Relaxed crystal structures

Hf7TiO16 (P1), relaxed in r2SCANh:
{"group": "P1", "cell": {"a": 7.047, "b": 7.116, "c": 7.222, "alpha": 118.87, "beta": 119.17, "gamma": 90.49}, "sites": [["Hf", "1a", 0, 0, 0], ["Hf", "1a", 0.0074, 0.5162, 0.0633], ["Hf", "1a", 0.0268, 0.5351, 0.5632], ["Hf", "1a", 0.4781, 0.4805, 0.498], ["Hf", "1a", 0.4912, 0.5046, 0.9957], ["Hf", "1a", 0.5161, 0.0302, 0.5564], ["Hf", "1a", 0.9708, 0.9865, 0.4947], ["Ti", "1a", 0.517, 0.0347, 0.0717], ["O", "1a", 0.0904, 0.3517, 0.2543], ["O", "1a", 0.1577, 0.5195, 0.8898], ["O", "1a", 0.171, 0.9148, 0.8101], ["O", "1a", 0.2938, 0.1664, 0.6599], ["O", "1a", 0.3518, 0.7056, 0.3916], ["O", "1a", 0.3651, 0.125, 0.2999], ["O", "1a", 0.3789, 0.626, 0.748], ["O", "1a", 0.4824, 0.3351, 0.1593], ["O", "1a", 0.5894, 0.8597, 0.2429], ["O", "1a", 0.6487, 0.0242, 0.9027], ["O", "1a", 0.6569, 0.4091, 0.7995], ["O", "1a", 0.8004, 0.6687, 0.668], ["O", "1a", 0.836, 0.2128, 0.3934], ["O", "1a", 0.864, 0.6293, 0.3027], ["O", "1a", 0.8754, 0.1287, 0.7554], ["O", "1a", 0.9858, 0.8444, 0.1673]]}

HfB2O5 (P21/c), relaxed in r2SCANh:
{"group": "P2_1/c", "cell": {"a": 4.376, "b": 6.891, "c": 8.95, "beta": 90.72}, "sites": [["Hf", "4e", 0.0012, 0.1126, 0.1707], ["B", "4e", 0.4642, 0.0869, 0.6664], ["B", "4e", 0.4727, 0.7293, 0.5764], ["O", "4e", 0.2134, 0.5903, 0.8206], ["O", "4e", 0.2314, 0.5972, 0.532], ["O", "4e", 0.3054, 0.1552, 0.8081], ["O", "4e", 0.3296, 0.6047, 0.1503], ["O", "4e", 0.3472, 0.2216, 0.5547]]}

HfSiO4 (I41/amd), relaxed in r2SCANh:
{"group": "I4_1/amd", "origin": 2, "cell": {"a": 6.57, "c": 5.959}, "sites": [["Hf", "4a", 0, 0.75, 0.125], ["Si", "4b", 0, 0.25, 0.375], ["O", "16h", 0, 0.0655, 0.195]]}

Ba4Ti11O26 (P1), relaxed in r2SCANh:
{"group": "P1", "cell": {"a": 7.767, "b": 7.825, "c": 9.906, "alpha": 76.18, "beta": 66.98, "gamma": 75.77}, "sites": [["Ba", "1a", 0, 0, 0], ["Ba", "1a", 0.2088, 0.1997, 0.471], ["Ba", "1a", 0.4932, 0.9852, 0.9963], ["Ba", "1a", 0.7139, 0.2055, 0.458], ["Ti", "1a", 0.1049, 0.351, 0.138], ["Ti", "1a", 0.1154, 0.8699, 0.3197], ["Ti", "1a", 0.236, 0.456, 0.8056], ["Ti", "1a", 0.3659, 0.5848, 0.4658], ["Ti", "1a", 0.4567, 0.7773, 0.685], ["Ti", "1a", 0.5771, 0.3557, 0.1316], ["Ti", "1a", 0.6135, 0.8745, 0.3281], ["Ti", "1a", 0.7197, 0.4562, 0.8034], ["Ti", "1a", 0.8378, 0.6147, 0.0135], ["Ti", "1a", 0.8633, 0.5855, 0.4667], ["Ti", "1a", 0.963, 0.7721, 0.6773], ["O", "1a", 0.0706, 0.1179, 0.249], ["O", "1a", 0.0953, 0.5731, 0.9956], ["O", "1a", 0.0962, 0.6366, 0.479], ["O", "1a", 0.2168, 0.2555, 0.9441], ["O", "1a", 0.2151, 0.8063, 0.1511], ["O", "1a", 0.2335, 0.7104, 0.6662], ["O", "1a", 0.3344, 0.3795, 0.6193], ["O", "1a", 0.3394, 0.3242, 0.1507], ["O", "1a", 0.3541, 0.9086, 0.8189], ["O", "1a", 0.3618, 0.8367, 0.3513], ["O", "1a", 0.4626, 0.4453, 0.3241], ["O", "1a", 0.4696, 0.5146, 0.7913], ["O", "1a", 0.4962, 0.9578, 0.5195], ["O", "1a", 0.6032, 0.6201, 0.4704], ["O", "1a", 0.6212, 0.1034, 0.2333], ["O", "1a", 0.6119, 0.5727, 0.9957], ["O", "1a", 0.7014, 0.2545, 0.941], ["O", "1a", 0.7285, 0.7682, 0.1496], ["O", "1a", 0.7327, 0.7099, 0.6684], ["O", "1a", 0.8312, 0.3805, 0.1329], ["O", "1a", 0.8442, 0.3777, 0.62], ["O", "1a", 0.8568, 0.8299, 0.3557], ["O", "1a", 0.8573, 0.8411, 0.858], ["O", "1a", 0.9624, 0.5094, 0.8096], ["O", "1a", 0.9792, 0.4516, 0.3232], ["O", "1a", 0.9765, 0.9711, 0.5471]]}
